Relaxed surfaces of GdNiSn (Pnma)

Miller indices refer to the conventional cell with roughly a = 7.2 Å, b = 4.5 Å, c = 7.7 Å. A slab's termination, or an adsorbate's site, needn't be the most stable one. Unless it was free, the lattice is the bulk crystal's, which may come from another functional.

A (001) slab with N added as an adsorbate (Gd8NNi8Sn8), relaxed in RPBE with the first 13 atoms held:
25
Lattice="7.3318 0 0 -0.0006 9.0982 0 0 0 23.2102" pbc="T T F"
Gd 3.871 1.163 6.732
Sn 6.115 3.493 7.296
Sn 6.085 7.896 7.3
Ni 1.489 3.365 7.603
Ni 1.442 7.998 7.619
Sn 1.43 5.681 8.56
Sn 1.256 1.138 8.662
Ni 5.725 1.149 8.672
Ni 5.968 5.692 8.802
Gd 3.556 3.411 9.585
Gd 3.556 7.961 9.585
Gd 7.222 3.411 10.355
Gd 7.222 7.961 10.355
Ni 1.931 1.127 11.227
Ni 2.291 5.662 11.194
Sn 5.015 5.707 11.184
Sn 4.76 1.121 11.415
Ni 5.188 3.47 12.472
Ni 5.3 7.971 12.642
Sn 2.381 3.32 12.69
Sn 2.36 8.005 12.656
Gd 7.319 1.127 13.28
Gd 0.068 5.722 13.385
N 5.746 6.879 14.127
Gd 3.956 5.759 14.19

A (001) slab with N added as an adsorbate (Gd8NNi8Sn8, net moment 0.4 μB), relaxed in RPBE with the first 13 atoms held:
25
Lattice="7.3318 0 0 -0.0006 9.0982 0 0 0 23.2102" pbc="T T F"
Gd 3.871 1.163 6.732
Sn 6.115 3.493 7.296
Sn 6.085 7.896 7.3
Ni 1.489 3.365 7.603
Ni 1.442 7.998 7.619
Sn 1.43 5.681 8.56
Sn 1.256 1.138 8.662
Ni 5.725 1.149 8.672
Ni 5.968 5.692 8.802
Gd 3.556 3.411 9.585
Gd 3.556 7.961 9.585
Gd 7.222 3.411 10.355
Gd 7.222 7.961 10.355
Sn 4.969 5.712 11.135
Ni 1.962 1.122 11.199
Ni 2.167 5.734 11.217
Sn 4.752 1.104 11.436
Ni 5.151 3.514 12.524
Ni 5.121 7.871 12.516
Sn 2.507 3.284 12.629
Sn 2.314 8.091 12.68
N 7.016 3.426 12.814
Gd 0.132 5.524 13.247
Gd 7.319 1.341 13.31
Gd 3.87 5.74 13.953
